Relaxed surfaces of TbPt2CuGa2 (Cmmm)

Miller indices refer to the conventional cell with roughly a = 5.3 Å, b = 9.2 Å, c = 4.2 Å. A slab's termination, or an adsorbate's site, needn't be the most stable one. Unless it was free, the lattice is the bulk crystal's, which may come from another functional.

A (110) slab (3 Cu, 6 Ga, 6 Pt and 3 Tb atoms), relaxed in r2SCAN with the first 6 atoms held:
18
Lattice="4.2629 0 0 0 5.2227 0 0 0 27.5148" pbc="T T F"
Tb 0 0.096 12.24
Ga 2.131 2.707 12.24
Pt 0 2.724 13.757
Cu 2.131 1.425 14.516
Ga 2.131 4.037 14.516
Pt 0 0.127 15.274
Ga 2.131 4.841 7.661
Tb 0 2.679 7.873
Pt 0 0.073 9.069
Ga 2.131 1.328 9.929
Cu 2.131 4.039 10.106
Pt 0 2.648 10.722
Tb 0 2.755 16.742
Ga 2.131 0.193 16.822
Pt 0 0.164 18.371
Cu 2.131 4.057 18.976
Ga 2.131 1.457 19.327
Pt 0 2.776 19.471

A (201) slab (10 Cu, 20 Ga, 20 Pt and 10 Tb atoms), relaxed in r2SCAN:
60
Lattice="9.0184 0 0 0 10.0232 0 0 0 26.5875" pbc="T T F"
Cu 0 0.418 8.216
Ga 2.29 9.811 8.641
Ga 6.728 9.811 8.641
Ga 2.334 4.807 8.685
Ga 6.684 4.807 8.685
Pt 1.597 2.317 8.857
Pt 7.421 2.317 8.857
Pt 2.917 7.251 8.895
Pt 6.102 7.251 8.895
Tb 4.509 2.226 8.964
Tb 0 7.298 8.961
Cu 4.509 9.134 9.723
Cu 0 4.099 9.83
Ga 2.288 3.41 11.034
Ga 6.731 3.41 11.034
Tb 4.509 5.862 11.004
Pt 3.021 0.841 11.072
Pt 5.997 0.841 11.072
Tb 0 0.864 11.054
Pt 1.463 5.858 11.086
Pt 7.556 5.858 11.086
Ga 2.317 8.404 11.051
Ga 6.702 8.404 11.051
Cu 0 7.751 12.097
Cu 4.509 2.689 12.158
Ga 2.255 1.975 13.294
Ga 6.764 1.975 13.294
Tb 0 4.467 13.287
Pt 3.017 4.49 13.294
Pt 6.001 4.49 13.294
Ga 2.255 6.986 13.294
Ga 6.764 6.986 13.294
Pt 1.492 9.483 13.294
Tb 4.509 9.506 13.301
Pt 7.527 9.483 13.294
Cu 0 1.261 14.429
Cu 4.509 6.222 14.49
Pt 1.488 3.109 15.516
Tb 4.509 3.086 15.534
Pt 7.53 3.109 15.516
Ga 2.193 5.569 15.537
Ga 6.826 5.569 15.537
Pt 3.047 8.115 15.501
Pt 5.972 8.115 15.501
Ga 2.222 0.54 15.553
Ga 6.797 0.54 15.553
Tb 0 8.111 15.584
Cu 4.509 9.874 16.758
Cu 0 4.838 16.864
Tb 0 1.724 17.623
Tb 4.509 6.675 17.627
Pt 2.912 1.632 17.731
Pt 6.106 1.632 17.731
Pt 1.593 6.722 17.692
Pt 7.426 6.722 17.692
Ga 2.219 4.161 17.947
Ga 6.8 4.161 17.947
Ga 2.175 9.165 17.903
Ga 6.843 9.165 17.903
Cu 4.509 3.531 18.371

A (130) slab (5 Cu, 10 Ga, 10 Pt and 5 Tb atoms), relaxed in r2SCAN with the first 12 atoms held:
30
Lattice="4.2629 0 0 0 9.1012 0 0 0 27.1315" pbc="T T F"
Tb 0 0.11 11.607
Pt 0 3.144 11.606
Ga 2.131 4.661 11.607
Pt 0 6.177 11.608
Cu 2.131 2.399 12.912
Ga 2.131 6.95 12.912
Ga 2.131 0.137 14.218
Pt 0 1.654 14.219
Tb 0 4.688 14.218
Pt 0 7.722 14.217
Ga 2.131 2.426 15.524
Cu 2.131 6.977 15.524
Cu 2.131 2.655 8.004
Ga 2.131 6.498 7.981
Ga 2.131 0.049 8.749
Pt 0 7.606 8.906
Pt 0 1.509 8.995
Tb 0 4.57 9.053
Ga 2.131 2.25 10.389
Cu 2.131 7.117 10.413
Tb 0 0.116 16.79
Pt 0 3.188 16.797
Pt 0 6.238 16.825
Ga 2.131 4.796 16.877
Cu 2.131 2.55 18.225
Ga 2.131 6.66 18.772
Pt 0 1.585 19.231
Tb 0 4.562 19.259
Pt 0 7.871 19.292
Ga 2.131 0.278 19.576

A (221) slab (12 Cu, 24 Ga, 24 Pt and 12 Tb atoms), relaxed in r2SCAN:
72
Lattice="5.2227 0 0 0.0958 19.3281 0 0 0 27.4231" pbc="T T F"
Tb 0.065 0.075 7.958
Ga 3.827 2.984 8.525
Ga 2.626 17.369 8.522
Pt 5.125 5.251 8.552
Ga 5.036 7.809 8.634
Ga 1.375 12.525 8.596
Pt 2.584 14.791 8.56
Cu 1.369 3.031 8.835
Pt 2.658 0.731 8.915
Cu 4.132 12.653 8.882
Pt 0.098 10.349 9.129
Tb 2.624 5.856 9.738
Tb 0.093 15.635 9.687
Pt 2.676 11.057 10.349
Pt 0.011 1.433 10.39
Cu 1.414 18.5 10.608
Ga 4.014 18.468 10.604
Ga 5.166 3.988 10.719
Ga 1.371 8.838 10.662
Cu 3.977 8.849 10.723
Ga 2.73 13.634 10.737
Pt 0.08 6.64 11.106
Pt 2.719 16.293 11.078
Tb 2.654 2.135 11.671
Tb 0.091 11.792 11.693
Pt 2.673 7.33 12.37
Pt 0.151 16.994 12.379
Ga 0.007 0.232 12.673
Ga 1.37 5.095 12.735
Cu 3.977 5.084 12.712
Ga 2.728 9.92 12.712
Cu 1.424 14.742 12.693
Ga 4.036 14.772 12.708
Pt 0.085 2.851 13.055
Pt 2.725 12.517 13.066
Tb 0.088 8.045 13.736
Tb 2.763 17.711 13.687
Pt 2.67 3.576 14.368
Pt 0.126 13.239 14.357
Ga 1.385 1.333 14.688
Cu 4.001 1.344 14.711
Cu 1.427 11.014 14.73
Ga 4.038 10.984 14.715
Ga 0.123 15.836 14.711
Ga 2.748 6.196 14.751
Pt 2.7 8.762 15.044
Pt 0.178 18.425 15.053
Tb 2.759 13.963 15.73
Tb 0.101 4.292 15.752
Pt 0.132 9.463 16.345
Pt 2.771 19.116 16.317
Ga 2.812 2.439 16.704
Ga 0.12 12.122 16.686
Cu 4.097 16.906 16.701
Cu 1.437 7.256 16.815
Ga 4.06 7.288 16.819
Ga 1.48 16.917 16.761
Pt 2.744 4.994 17.033
Pt 0.175 14.699 17.074
Tb 0.131 0.572 17.685
Tb 2.758 10.12 17.736
Pt 2.753 15.406 18.295
Pt 0.097 5.697 18.508
Cu 3.942 13.103 18.541
Cu 1.386 3.397 18.589
Ga 1.476 13.231 18.827
Ga 3.038 17.947 18.789
Pt 2.853 1.176 18.871
Ga 4.151 3.444 18.898
Ga 0.225 8.386 18.901
Pt 0.267 10.964 18.863
Tb 2.69 6.353 19.465
